Relaxed point defects in Zr2CuAlZn2 (C2/m)

Each is one defect in a periodic cell, named by the atoms that it adds and removes. Nearby atoms may have rearranged, and its site needn't be the most stable one. Unless it was free, the lattice is the bulk crystal's, which may come from another functional.

One Zr vacancy (Al8Cu8Zn16Zr15, net moment 5.4 μB), relaxed in PBEsol:
47
Lattice="-5.7717 0 8.4021 -8.8298 -5.1639 -0.0121 17.6597 0 0.0243" pbc="T T T"
Zn -2.214 -3.882 -0.001
Zn 2.197 -3.866 0.009
Zn 6.623 -3.868 0.012
Cu -4.418 -2.591 -0.003
Cu 4.412 -2.573 0.009
Zn -2.207 -1.296 -0.001
Zn 6.616 -1.281 0.011
Zn 11.027 -1.297 0.021
Zr 13.255 0 1.567
Zr 8.932 -2.726 1.664
Zr 0.103 -2.438 1.652
Zr 4.285 0 1.654
Al 2.993 -2.608 2.117
Al 11.823 -2.556 2.129
Al 7.38 0 2.097
Al 16.175 0 2.13
Zr -2.895 -2.594 2.591
Zr 5.935 -2.57 2.603
Zr 10.312 0 2.6
Zn -0.683 -3.875 4.201
Zn 3.753 -3.885 4.206
Zn 8.116 -3.865 4.224
Zn -5.057 -3.841 4.21
Cu 1.539 -2.616 4.224
Cu 10.369 -2.548 4.236
Zn -0.714 -1.298 4.212
Zn 3.772 -1.323 4.222
Zn 8.147 -1.289 4.214
Zn 12.583 -1.279 4.218
Cu -2.891 0 4.207
Cu 5.942 0 4.205
Zr 1.542 0 5.568
Zr -2.86 -2.599 5.803
Zr 5.97 -2.565 5.815
Zr 10.379 0 5.811
Al -8.743 -2.586 6.293
Al 0.087 -2.578 6.306
Al -4.319 0 6.302
Al 4.489 0 6.311
Zr -5.809 -2.62 6.844
Zr -1.345 0 6.841
Zr 7.455 0 6.834
Zr 3.021 -2.544 6.856
Zn 5.272 -3.871 8.4
Zn -3.558 -1.293 8.388
Cu 3.052 0 8.412
Cu 11.872 0 8.393

One Cu vacancy (Al8Cu7Zn16Zr16, net moment 9.8 μB), relaxed in PBEsol:
47
Lattice="-5.7717 0 8.4021 -8.8298 -5.1639 -0.0121 17.6597 0 0.0243" pbc="T T T"
Zn -6.643 -3.885 -0.002
Zn -2.201 -3.868 -0.001
Cu -4.415 -2.582 -0.006
Cu 4.415 -2.582 0.006
Zn 2.187 -1.279 0.011
Zn 6.629 -1.296 0.011
Cu 8.83 0 0.012
Zr 0.025 -2.606 1.607
Zr 8.855 -2.558 1.619
Zr 4.427 0 1.58
Zr 13.272 0 1.596
Al -5.857 -2.583 2.092
Al 2.973 -2.581 2.105
Al -1.416 0 2.081
Al 7.38 0 2.115
Zr -2.899 -2.571 2.603
Zr 5.931 -2.593 2.615
Zr 10.34 0 2.632
Zr 1.535 0 2.666
Zn -5.084 -3.871 4.195
Zn -0.688 -3.871 4.207
Zn 3.742 -3.872 4.206
Zn 8.145 -3.872 4.22
Cu -7.301 -2.582 4.195
Cu 1.529 -2.582 4.207
Zn -5.087 -1.292 4.194
Zn -0.684 -1.292 4.208
Zn 3.746 -1.292 4.207
Zn 8.142 -1.292 4.219
Cu -2.886 0 4.201
Cu 5.944 0 4.213
Zr -2.873 -2.571 5.799
Zr 5.957 -2.593 5.811
Zr 1.548 0 5.794
Zr 10.353 0 5.76
Al -8.744 -2.581 6.297
Al 0.086 -2.583 6.31
Al 4.508 0 6.312
Al 13.304 0 6.345
Zr -5.797 -2.606 6.796
Zr 3.033 -2.558 6.808
Zr -1.384 0 6.831
Zr 7.461 0 6.847
Zn -3.57 -3.868 8.404
Zn 0.871 -3.885 8.404
Zn 5.259 -1.296 8.416
Zn 9.701 -1.279 8.416

One Zn vacancy (Al8Cu8Zn15Zr16, net moment 10.2 μB), relaxed in PBEsol:
47
Lattice="-5.7717 0 8.4021 -8.8298 -5.1639 -0.0121 17.6597 0 0.0243" pbc="T T T"
Cu -8.817 -5.155 0.003
Zn -2.213 -3.877 -0.002
Zn 2.207 -3.873 0.003
Cu 4.408 -2.566 0.006
Zn -2.207 -1.291 -0.003
Zn 6.622 -1.291 0.009
Zn 2.202 -1.244 0.023
Cu 8.837 -0.016 0.013
Zr 4.438 -5.158 1.592
Zr 0.019 -2.582 1.577
Zr 8.853 -2.6 1.58
Zr 4.454 -0.018 1.615
Al -5.865 -2.626 2.036
Al 2.97 -2.583 2.105
Al -1.443 0 2.105
Al 7.396 -0.002 2.111
Zr -2.912 -2.58 2.608
Zr 5.932 -2.58 2.63
Zr 10.347 -0.018 2.62
Zr 1.504 -0.024 2.651
Cu -2.882 -5.162 4.201
Zn -9.508 -3.873 4.192
Zn -5.091 -3.867 4.197
Zn -0.678 -3.873 4.204
Zn 3.734 -3.879 4.211
Cu 1.525 -2.584 4.207
Cu 10.361 -2.582 4.206
Zn -5.093 -1.291 4.198
Zn -0.687 -1.294 4.208
Zn 3.737 -1.291 4.21
Zn 8.16 -1.288 4.213
Cu -2.888 0 4.214
Zr -2.874 -2.564 5.801
Zr 5.969 -2.558 5.769
Zr 1.541 -0.002 5.79
Zr 10.385 -0.002 5.812
Al -4.327 -5.162 6.303
Al 0.077 -2.58 6.31
Al 8.916 -2.582 6.315
Al 4.508 -5.119 6.372
Zr -10.21 -5.146 6.828
Zr -5.795 -2.588 6.816
Zr 3.019 -2.564 6.805
Zr 7.454 0 6.844
Zn 0.856 -3.869 8.41
Cu 7.46 -2.591 8.405
Zn 5.271 -1.338 8.397

One Al vacancy (Al7Cu8Zn16Zr16, net moment 10.7 μB), relaxed in PBEsol:
47
Lattice="-5.7717 0 8.4021 -8.8298 -5.1639 -0.0121 17.6597 0 0.0243" pbc="T T T"
Zn -2.203 -3.863 0.004
Zn 11.031 -3.871 0.021
Cu 4.427 -2.597 0.018
Cu 13.257 -2.567 0.03
Zn 2.202 -1.292 0.008
Zn 6.627 -1.3 0.016
Cu -0.004 0 0.012
Zn 6.656 -3.903 0.065
Zn -2.174 -1.26 0.052
Zr 0.024 -2.594 1.576
Zr 8.854 -2.57 1.588
Zr 4.433 0 1.608
Zr 13.279 0 1.618
Al -5.858 -2.582 2.094
Al 2.972 -2.582 2.107
Al 7.387 0 2.113
Zr -2.91 -2.594 2.625
Zr 5.92 -2.57 2.638
Zr 1.495 0 2.607
Zr 10.34 0 2.617
Zn -0.712 -1.26 4.149
Zn -5.1 -3.874 4.2
Zn -0.683 -3.863 4.197
Zn 3.742 -3.871 4.205
Zn 8.118 -3.903 4.161
Cu -7.313 -2.597 4.183
Cu 1.517 -2.567 4.196
Zn -5.087 -1.292 4.193
Zn 3.73 -1.29 4.212
Zn 8.147 -1.3 4.209
Cu 5.942 0 4.215
Cu 14.778 0 4.213
Zr -2.862 -2.576 5.79
Zr 5.967 -2.588 5.802
Zr 1.532 0 5.781
Zr 10.377 0 5.777
Al -8.744 -2.582 6.295
Al 0.086 -2.582 6.308
Al -4.329 0 6.302
Al 4.501 0 6.314
Zr -5.795 -2.576 6.813
Zr 3.035 -2.588 6.825
Zr 7.47 0 6.846
Zr -1.375 0 6.85
Zn -3.558 -3.874 8.404
Zn 5.272 -1.29 8.416
Cu 3.06 0 8.412
